Relaxed point defects in LaPd2Pt3 (P6/mmm)

Each is one defect in a periodic cell, named by the atoms that it adds and removes. Nearby atoms may have rearranged, and its site needn't be the most stable one. Unless it was free, the lattice is the bulk crystal's, which may come from another functional.

One interstitial H atom (HLa6Pd12Pt18), relaxed in r2SCAN with the lattice free:
37
Lattice="0.0005 -0.0009 8.9508 0.0191 9.2883 -0.001 -8.0535 4.6276 -0.001" pbc="T T T"
La -5.36 9.289 0.01
H -1.386 2.406 0.59
Pt -5.363 4.641 2.209
Pt -6.689 6.97 2.238
Pt -4.01 6.952 2.211
Pt -1.333 6.968 2.209
Pt -8.016 9.29 2.234
Pt -2.687 9.28 2.238
Pt -6.709 11.626 2.213
Pt -4.033 11.59 2.234
Pt -1.345 2.335 2.276
La 0.001 0.004 4.468
Pd -2.683 1.549 4.465
Pd -5.384 3.103 4.456
Pd 0.005 3.1 4.465
La -2.679 4.646 4.454
Pd -5.346 6.177 4.455
Pd 0.009 6.217 4.456
Pd -2.672 7.721 4.455
La -5.358 9.285 4.455
Pt -4.035 2.322 6.674
Pt -1.339 2.324 6.694
Pt -5.369 4.641 6.698
Pt -6.694 6.964 6.671
Pt -4.012 6.955 6.7
Pt -1.33 6.973 6.698
Pt -8.042 9.286 6.673
Pt -2.679 9.282 6.671
Pt -6.7 11.611 6.699
Pd -5.354 3.09 8.931
La -2.701 4.683 8.882
Pd -5.382 6.195 8.931
Pd 0.006 6.185 8.931
Pd -7.95 7.777 8.903
Pd -2.67 7.762 8.931
Pd -2.755 10.776 8.903
La -8.02 13.897 8.906

One interstitial F atom (FLa12Pd24Pt36), relaxed in r2SCAN with the lattice free:
73
Lattice="5.3956 9.3454 0 5.3956 -9.3454 0 0 0 -13.273" pbc="T T T"
La 2.702 -4.65 -13.251
La 8.097 -4.65 -13.251
La 5.399 0.023 -13.251
F 5.399 -9.323 -11.087
Pt 3.977 -6.859 -11.087
Pt 6.822 -6.859 -11.087
Pt 5.399 -4.621 -11.087
Pt 1.427 -2.441 -11.087
Pt 9.372 -2.441 -11.087
Pt 4.076 -2.328 -11.087
Pt 6.723 -2.328 -11.087
Pt 2.849 0.023 -11.087
Pt 7.95 0.023 -11.087
Pt 4.076 2.374 -11.087
Pt 6.723 2.374 -11.087
Pt 5.399 4.666 -11.087
Pd 5.399 -6.208 -8.883
La 2.702 -4.65 -8.924
La 8.097 -4.65 -8.924
Pd 5.399 -3.092 -8.854
Pd 2.701 -1.534 -8.883
Pd 8.098 -1.534 -8.883
La 5.399 0.023 -8.924
Pd 2.701 1.58 -8.883
Pd 8.098 1.58 -8.883
Pd 5.399 3.138 -8.854
Pd 5.399 6.254 -8.883
La 5.399 -9.323 -8.765
Pt 4.05 -6.985 -6.669
Pt 6.749 -6.985 -6.669
Pt 5.399 -4.652 -6.655
Pt 1.354 -2.315 -6.669
Pt 4.049 -2.313 -6.655
Pt 6.75 -2.313 -6.655
Pt 9.445 -2.315 -6.669
Pt 2.703 0.023 -6.669
Pt 8.096 0.023 -6.669
Pt 4.049 2.358 -6.655
Pt 6.75 2.358 -6.655
Pt 5.399 4.697 -6.655
La 5.399 -9.323 -4.451
Pd 5.399 -6.213 -4.451
La 2.702 -4.65 -4.451
La 8.097 -4.65 -4.451
Pd 5.399 -3.092 -4.451
Pd 2.697 -1.532 -4.451
Pd 8.102 -1.532 -4.451
La 5.399 0.023 -4.451
Pd 2.697 1.578 -4.451
Pd 8.102 1.578 -4.451
Pd 5.399 3.138 -4.451
Pd 5.399 6.259 -4.451
Pt 4.05 -6.985 -2.233
Pt 6.749 -6.985 -2.233
Pt 5.399 -4.652 -2.247
Pt 1.354 -2.315 -2.233
Pt 4.049 -2.313 -2.247
Pt 6.75 -2.313 -2.247
Pt 9.445 -2.315 -2.233
Pt 2.703 0.023 -2.233
Pt 8.096 0.023 -2.233
Pt 4.049 2.358 -2.247
Pt 6.75 2.358 -2.247
Pt 5.399 4.697 -2.247
La 5.399 -9.323 -0.137
Pd 5.399 -6.208 -0.019
Pd 5.399 -3.092 -0.048
Pd 2.701 -1.534 -0.019
Pd 8.098 -1.534 -0.019
Pd 2.701 1.58 -0.019
Pd 8.098 1.58 -0.019
Pd 5.399 3.138 -0.048
Pd 5.399 6.254 -0.019

One interstitial O atom (La12OPd24Pt36), relaxed in r2SCAN with the lattice free:
73
Lattice="5.3957 9.3456 0 5.3957 -9.3456 0 0 0 -13.2658" pbc="T T T"
La 5.365 0.015 -13.258
La 8.063 -4.658 -13.21
La 10.761 0.015 -13.21
La 8.063 4.688 -13.21
Pt 4.041 -6.98 -11.076
Pt 6.689 -6.98 -11.076
Pt 5.365 -4.686 -11.076
Pt 3.956 -2.426 -11.076
Pt 6.775 -2.426 -11.076
Pt 9.437 -2.336 -11.076
Pt 2.546 0.015 -11.076
O 5.365 0.015 -11.076
Pt 8.184 0.015 -11.076
Pt 3.956 2.456 -11.076
Pt 6.775 2.456 -11.076
Pt 5.365 4.717 -11.076
Pt 6.689 7.01 -11.076
La 8.063 -4.658 -8.942
Pd 5.365 -3.119 -8.866
Pd 2.651 -1.552 -8.866
Pd 8.08 -1.552 -8.866
La 5.365 0.015 -8.895
La 10.761 0.015 -8.942
Pd 2.651 1.582 -8.866
Pd 8.08 1.582 -8.866
Pd 5.365 3.15 -8.866
La 8.063 4.688 -8.942
Pd 5.365 -6.215 -8.842
Pd 5.365 6.246 -8.842
Pt 4.013 -2.326 -6.661
Pt 6.717 -2.326 -6.661
Pt 2.662 0.015 -6.661
Pt 8.069 0.015 -6.661
Pt 4.013 2.357 -6.661
Pt 6.717 2.357 -6.661
Pt 6.715 -6.994 -6.64
Pt 5.365 -4.657 -6.64
Pt 9.412 -2.321 -6.64
Pt 9.412 2.351 -6.64
Pt 5.365 4.688 -6.64
Pt 6.715 7.025 -6.64
Pd 5.365 -6.215 -4.443
La 8.063 -4.658 -4.443
Pd 5.365 -3.088 -4.443
Pd 2.678 -1.536 -4.443
Pd 8.053 -1.536 -4.443
La 5.365 0.015 -4.443
La 10.761 0.015 -4.443
Pd 2.678 1.567 -4.443
Pd 8.053 1.567 -4.443
Pd 5.365 3.119 -4.443
La 8.063 4.688 -4.443
Pd 5.365 6.246 -4.443
Pt 6.715 -6.994 -2.246
Pt 5.365 -4.657 -2.246
Pt 4.013 -2.326 -2.226
Pt 6.717 -2.326 -2.226
Pt 9.412 -2.321 -2.246
Pt 2.662 0.015 -2.226
Pt 8.069 0.015 -2.226
Pt 4.013 2.357 -2.226
Pt 6.717 2.357 -2.226
Pt 9.412 2.351 -2.246
Pt 5.365 4.688 -2.246
Pt 6.715 7.025 -2.246
Pd 5.365 -6.215 -0.045
Pd 5.365 -3.119 -0.021
Pd 2.651 -1.552 -0.021
Pd 8.08 -1.552 -0.021
Pd 2.651 1.582 -0.021
Pd 8.08 1.582 -0.021
Pd 5.365 3.15 -0.021
Pd 5.365 6.246 -0.045

One interstitial Cu atom (CuLa12Pd24Pt36), relaxed in r2SCAN with the lattice free:
73
Lattice="-5.3727 -9.3091 -0.0001 -10.7455 0 0 0 -0.0002 -13.3768" pbc="T T T"
Pt -13.417 -9.268 -11.221
Pt -8.07 -9.268 -11.221
Pt -12.087 -6.937 -11.204
Pt -9.4 -6.937 -11.204
Pt -6.711 -6.92 -11.163
Pt -4.03 -6.92 -11.163
Pt -10.744 -4.62 -11.211
Pt -9.391 -2.304 -11.226
Pt -6.711 -2.296 -11.206
Pt -4.03 -2.296 -11.206
Pt -1.351 -2.304 -11.226
Pt -5.371 -4.625 -11.133
La -5.371 -9.29 -9.496
La -10.744 -9.263 -8.969
Pd -13.431 -7.723 -8.982
Pd -8.056 -7.723 -8.982
Pd -10.744 -6.16 -8.984
Cu -5.371 -6.178 -8.981
La -8.068 -4.605 -8.977
La -2.673 -4.605 -8.977
Pd -10.744 -3.065 -8.982
Pd -5.371 -3.045 -8.983
Pd -8.059 -1.511 -8.982
Pd -2.683 -1.511 -8.982
Pt -12.086 -6.932 -6.752
Pt -9.401 -6.932 -6.752
Pt -6.728 -6.886 -6.809
Pt -4.014 -6.886 -6.809
Pt -5.371 -4.62 -6.818
Pt -13.363 -9.269 -6.749
Pt -8.124 -9.269 -6.749
Pd -5.371 -9.275 -6.734
Pt -10.744 -4.623 -6.742
Pt -9.368 -2.342 -6.745
Pt -6.708 -2.3 -6.747
Pt -4.033 -2.3 -6.747
Pt -1.374 -2.342 -6.745
La -10.744 -9.271 -4.533
Pd -13.439 -7.714 -4.524
Pd -8.048 -7.714 -4.524
Pd -10.744 -6.177 -4.512
Pd -5.371 -6.158 -4.547
La -8.061 -4.616 -4.533
La -2.681 -4.616 -4.533
Pd -10.744 -3.059 -4.512
Pd -5.371 -3.075 -4.52
Pd -8.055 -1.509 -4.512
Pd -2.687 -1.509 -4.512
La -5.371 -9.269 -3.984
Pt -13.416 -9.265 -2.272
Pt -8.071 -9.265 -2.272
Pt -12.089 -6.938 -2.29
Pt -9.398 -6.938 -2.29
Pt -6.718 -6.923 -2.272
Pt -4.024 -6.923 -2.272
Pt -10.744 -4.621 -2.291
Pt -5.371 -4.617 -2.287
Pt -9.39 -2.303 -2.272
Pt -6.709 -2.296 -2.289
Pt -4.033 -2.296 -2.289
Pt -1.352 -2.303 -2.272
La -10.744 -9.27 -0.058
La -5.371 -9.271 -0.057
Pd -10.744 -6.173 -0.06
La -8.06 -4.614 -0.068
La -2.682 -4.614 -0.068
Pd -10.744 -3.077 -0.061
Pd -8.04 -1.515 -0.059
Pd -2.701 -1.515 -0.059
Pd -13.424 -7.707 -0.049
Pd -8.063 -7.707 -0.049
Pd -5.371 -6.149 -0.025
Pd -5.371 -3.073 -0.048

One interstitial Li atom (La12LiPd24Pt36), relaxed in r2SCAN with the lattice free:
73
Lattice="5.3649 9.2923 0 5.3649 -9.2923 0 0 0 -13.4318" pbc="T T T"
Pd 8.053 -1.556 -13.429
Pd 2.688 1.541 -13.429
Pt 4.028 -6.974 -11.2
Li 2.688 -4.654 -11.2
Pt 5.368 -4.654 -11.2
Pt 1.348 -2.333 -11.2
Pt 4.028 -2.333 -11.2
Pt 6.707 -2.333 -11.2
Pt 2.688 -0.013 -11.2
Pt 8.053 -0.002 -11.2
Pt 1.342 2.318 -11.2
Pt 4.034 2.318 -11.2
Pt 6.713 2.318 -11.2
Pt 5.373 4.639 -11.2
Pt 4.034 6.959 -11.2
Pd 5.355 -6.193 -8.958
Pd 5.355 -3.114 -8.958
Pd 2.688 -1.574 -8.958
Pd 8.053 -1.556 -8.971
La 0.006 -0.007 -8.962
La 5.371 -0.007 -8.962
Pd 2.688 1.541 -8.971
Pd 8.053 1.559 -8.958
Pd 5.386 3.099 -8.958
La 2.688 4.639 -8.962
Pd 5.386 6.179 -8.958
La 2.688 -4.654 -8.353
Pt 4.038 -6.992 -6.701
Pt 5.388 -4.654 -6.701
Pt 1.338 -2.315 -6.701
Pt 4.038 -2.315 -6.701
Pt 6.717 -2.328 -6.733
Pt 2.688 -0.002 -6.733
Pt 8.053 -0.013 -6.733
Pt 1.352 2.313 -6.733
Pt 4.025 2.313 -6.733
Pt 6.703 2.301 -6.701
Pt 5.353 4.639 -6.701
Pt 4.025 6.964 -6.733
Pd 5.39 -6.214 -4.484
La 2.688 -4.654 -4.484
Pd 5.39 -3.094 -4.484
Pd 8.053 -1.556 -4.484
Pd 2.688 -1.534 -4.484
La 0.006 -0.007 -4.484
La 5.371 -0.007 -4.484
Pd 2.688 1.541 -4.484
Pd 8.053 1.519 -4.484
Pd 5.351 3.079 -4.484
La 2.688 4.639 -4.484
Pd 5.351 6.199 -4.484
Pt 4.038 -6.992 -2.267
Pt 5.388 -4.654 -2.267
Pt 1.338 -2.315 -2.267
Pt 4.038 -2.315 -2.267
Pt 6.703 2.301 -2.267
Pt 5.353 4.639 -2.267
Pt 6.717 -2.328 -2.234
Pt 2.688 -0.002 -2.234
Pt 8.053 -0.013 -2.234
Pt 1.352 2.313 -2.234
Pt 4.025 2.313 -2.234
Pt 4.025 6.964 -2.234
La 2.688 -4.654 -0.614
Pd 5.355 -6.193 -0.009
Pd 5.355 -3.114 -0.009
Pd 2.688 -1.574 -0.009
La 0.006 -0.007 -0.005
La 5.371 -0.007 -0.005
Pd 8.053 1.559 -0.009
Pd 5.386 3.099 -0.009
La 2.688 4.639 -0.005
Pd 5.386 6.179 -0.009

One interstitial C atom (CLa12Pd24Pt36), relaxed in r2SCAN with the lattice free:
73
Lattice="-5.3713 -9.3303 0.0443 -10.766 0.0134 0.0444 0.0551 0.0318 -13.4308" pbc="T T T"
Pd -10.717 -3.077 -13.376
Pt -5.239 -4.44 -11.355
Pt -14.53 -6.982 -11.311
Pt -6.664 -6.966 -11.157
Pt -6.707 -2.279 -11.181
Pt -1.321 -2.325 -11.191
Pt -4.017 -2.146 -11.19
Pt -8.021 -0.004 -11.181
Pt -7.954 -9.273 -11.128
Pt -11.932 -7.07 -11.145
Pt -9.306 -6.93 -11.128
Pt -10.739 -4.646 -11.146
Pt -9.393 -2.312 -11.144
C -5.094 -6.06 -10.4
La -5.359 0.017 -8.977
Pd -13.42 -7.768 -8.902
Pd -8.053 -7.768 -8.854
Pd -10.739 -6.193 -8.899
La -2.727 -4.693 -8.879
La -8.134 -4.581 -8.891
Pd -10.814 -3.133 -8.917
Pd -5.365 -3.086 -8.946
Pd -2.661 -1.551 -8.944
Pd -8.021 -1.52 -8.928
La -10.728 -0.088 -8.891
Pd -5.641 -6.375 -8.633
Pt -12.104 -6.966 -6.66
Pt -9.42 -6.998 -6.664
Pt -4.018 -7.001 -6.651
Pt -10.745 -4.651 -6.66
Pt -5.371 -4.657 -6.651
Pt -9.409 -2.322 -6.735
Pt -6.711 -2.325 -6.681
Pt -4.013 -2.348 -6.705
Pt -1.328 -2.327 -6.704
Pt -8.063 0.017 -6.681
Pt -2.698 -0.006 -6.708
Pt -6.751 -7.016 -6.392
Pd -5.344 -3.105 -4.456
Pd -8.14 -1.589 -4.479
Pd -2.666 -1.526 -4.469
La -5.456 -0.039 -4.504
La -5.38 -9.282 -4.417
Pd -8.255 -7.885 -4.376
Pd -13.426 -7.741 -4.412
Pd -10.719 -6.21 -4.425
Pd -5.244 -6.146 -4.383
La -8.028 -4.696 -4.417
La -13.382 -4.616 -4.439
Pd -10.715 -3.076 -4.444
Pt -6.705 -6.99 -2.278
Pt -6.732 -2.322 -2.285
Pt -4.01 -2.308 -2.259
Pt -8.071 -0.003 -2.285
Pt -12.069 -6.984 -2.215
Pt -10.748 -4.645 -2.199
Pt -5.358 -4.635 -2.165
Pt -12.09 -2.319 -2.199
Pt -9.415 -2.325 -2.185
Pt -2.657 0.005 -2.19
Pt -14.758 -6.988 -2.121
Pt -9.389 -6.968 -2.146
La -2.694 -4.674 -0.098
Pd -13.266 -7.877 -0.002
Pd -8.004 -7.74 0.045
Pd -5.405 -6.239 -0.012
La -8.053 -4.623 0.004
Pd -5.383 -2.898 -0.047
Pd -2.647 -1.564 0.007
Pd -8.053 -1.539 0.001
La -10.723 0.003 0.004
La -10.656 -9.271 0.053
Pd -10.743 -6.175 0.052

One interstitial B atom (BLa12Pd24Pt36), relaxed in r2SCAN with the lattice free:
73
Lattice="10.7384 0.0195 0 5.3524 -9.3095 0 0 0 -13.3506" pbc="T T T"
Pd 7.988 -7.766 -13.33
Pd 5.398 -6.27 -13.33
Pt 13.496 -9.244 -11.144
Pt 6.202 -7.87 -11.144
Pt 11.905 -7.095 -11.144
Pt 14.562 -6.706 -11.144
Pt 9.155 -6.623 -11.144
B 7.203 -6.135 -11.144
Pt 5.805 -4.688 -11.144
Pt 10.851 -4.587 -11.144
Pt 4.02 -2.543 -11.144
Pt 9.423 -2.289 -11.144
Pt 1.364 -2.239 -11.144
Pt 6.72 -2.202 -11.144
Pt 3.029 -0.047 -11.144
Pd 7.988 -7.766 -8.958
Pd 5.398 -6.27 -8.958
La 10.731 -9.277 -8.905
Pd 13.392 -7.715 -8.93
Pd 10.728 -6.165 -8.932
La 2.718 -4.651 -8.905
Pd 5.415 -3.097 -8.932
Pd 10.781 -3.09 -8.92
Pd 2.74 -1.565 -8.93
Pd 8.051 -1.514 -8.92
La 8.1 -4.582 -8.716
La 10.713 -0.056 -8.656
Pt 13.357 -9.287 -6.687
Pt 4.054 -7.027 -6.713
Pt 9.411 -7.014 -6.732
Pt 6.74 -6.937 -6.665
Pt 12.099 -6.92 -6.693
Pt 5.338 -4.663 -6.732
Pt 10.7 -4.643 -6.67
Pt 1.396 -2.381 -6.687
Pt 6.747 -2.361 -6.67
Pt 4.075 -2.288 -6.693
Pt 9.434 -2.271 -6.698
Pt 2.653 0.001 -6.713
La 5.387 -9.28 -4.469
Pd 8.105 -7.779 -4.469
Pd 13.434 -7.723 -4.469
Pd 5.328 -6.176 -4.469
Pd 10.703 -6.242 -4.469
La 8.056 -4.658 -4.469
La 13.392 -4.634 -4.469
Pd 5.36 -3.157 -4.469
Pd 10.741 -3.058 -4.469
Pd 2.712 -1.533 -4.469
Pd 8.098 -1.532 -4.469
La 5.409 -0.025 -4.469
Pt 13.357 -9.287 -2.25
Pt 6.74 -6.937 -2.273
Pt 10.7 -4.643 -2.267
Pt 1.396 -2.381 -2.25
Pt 6.747 -2.361 -2.267
Pt 4.054 -7.027 -2.225
Pt 9.411 -7.014 -2.206
Pt 12.099 -6.92 -2.245
Pt 5.338 -4.663 -2.206
Pt 4.075 -2.288 -2.245
Pt 9.434 -2.271 -2.239
Pt 2.653 0.001 -2.225
La 10.713 -0.056 -0.282
La 8.1 -4.582 -0.222
La 10.731 -9.277 -0.033
Pd 13.392 -7.715 -0.007
Pd 10.728 -6.165 -0.006
La 2.718 -4.651 -0.033
Pd 5.415 -3.097 -0.006
Pd 10.781 -3.09 -0.018
Pd 2.74 -1.565 -0.007
Pd 8.051 -1.514 -0.018

One interstitial N atom (La12NPd24Pt36), relaxed in r2SCAN with the lattice free:
73
Lattice="-5.3861 -9.3299 0 -10.7722 0 0 0 0 -13.3177" pbc="T T T"
La -5.384 -0.024 -13.302
N -5.384 -8.494 -11.104
Pt -14.774 -7.072 -11.104
Pt -6.767 -7.072 -11.104
Pt -12.132 -6.883 -11.104
Pt -9.408 -6.883 -11.104
Pt -5.384 -4.7 -11.104
Pt -10.77 -4.614 -11.104
Pt -6.735 -2.424 -11.104
Pt -4.033 -2.424 -11.104
Pt -9.415 -2.302 -11.104
Pt -1.354 -2.302 -11.104
Pt -7.86 -0.021 -11.104
Pt -2.908 -0.021 -11.104
Pd -13.392 -7.792 -8.875
Pd -8.148 -7.792 -8.875
Pd -10.77 -6.209 -8.874
Pd -5.384 -6.182 -8.867
La -13.461 -4.665 -8.887
La -8.08 -4.665 -8.887
Pd -10.77 -3.102 -8.883
Pd -5.384 -3.13 -8.872
Pd -8.066 -1.572 -8.884
Pd -2.702 -1.572 -8.884
La -5.384 -0.024 -8.907
La -16.156 -9.329 -8.844
Pt -14.804 -7.003 -6.68
Pt -6.736 -7.003 -6.68
Pt -10.77 -4.667 -6.661
Pt -12.123 -2.347 -6.66
Pt -9.417 -2.347 -6.66
Pt -6.728 -2.336 -6.659
Pt -4.041 -2.336 -6.659
Pt -8.078 -0.008 -6.662
Pt -2.691 -0.008 -6.662
Pt -12.115 -6.998 -6.645
Pt -9.426 -6.998 -6.645
Pt -5.384 -4.672 -6.637
La -10.77 -9.327 -4.446
Pd -13.481 -7.782 -4.446
Pd -8.059 -7.782 -4.446
Pd -5.384 -6.259 -4.446
Pd -10.77 -6.211 -4.446
La -8.071 -4.671 -4.446
La -2.697 -4.671 -4.446
Pd -10.77 -3.114 -4.446
Pd -5.384 -3.113 -4.446
Pd -8.076 -1.558 -4.446
Pd -2.692 -1.558 -4.446
La -10.77 -0.015 -4.446
Pt -5.384 -4.672 -2.254
Pt -14.804 -7.003 -2.211
Pt -12.115 -6.998 -2.247
Pt -9.426 -6.998 -2.247
Pt -6.736 -7.003 -2.211
Pt -10.77 -4.667 -2.23
Pt -12.123 -2.347 -2.231
Pt -9.417 -2.347 -2.231
Pt -6.728 -2.336 -2.232
Pt -4.041 -2.336 -2.232
Pt -8.078 -0.008 -2.229
Pt -2.691 -0.008 -2.229
La -16.156 -9.329 -0.047
Pd -13.392 -7.792 -0.016
Pd -8.148 -7.792 -0.016
Pd -10.77 -6.209 -0.018
Pd -5.384 -6.182 -0.024
La -13.461 -4.665 -0.004
La -8.08 -4.665 -0.004
Pd -10.77 -3.102 -0.009
Pd -5.384 -3.13 -0.019
Pd -8.066 -1.572 -0.007
Pd -2.702 -1.572 -0.007
